Relaxed structures: NaLuPoTe

In NaLuPoTe, every Lu atom was replaced by Sc, Ti, Y or Er. Each began in the structure of NaLuPoTe, and the atoms and the lattice relaxed within its symmetry.

NaLuPoTe (R-3m), relaxed in PBEsol:
{"group": "R-3m", "cell": {"a": 4.341, "c": 45.375}, "sites": [["Lu", "6c", 0, 0, 0.2477], ["Na", "3a", 0, 0, 0], ["Na", "3b", 0, 0, 0.5], ["Po", "6c", 0, 0, 0.3792], ["Te", "6c", 0, 0, 0.1225]]}
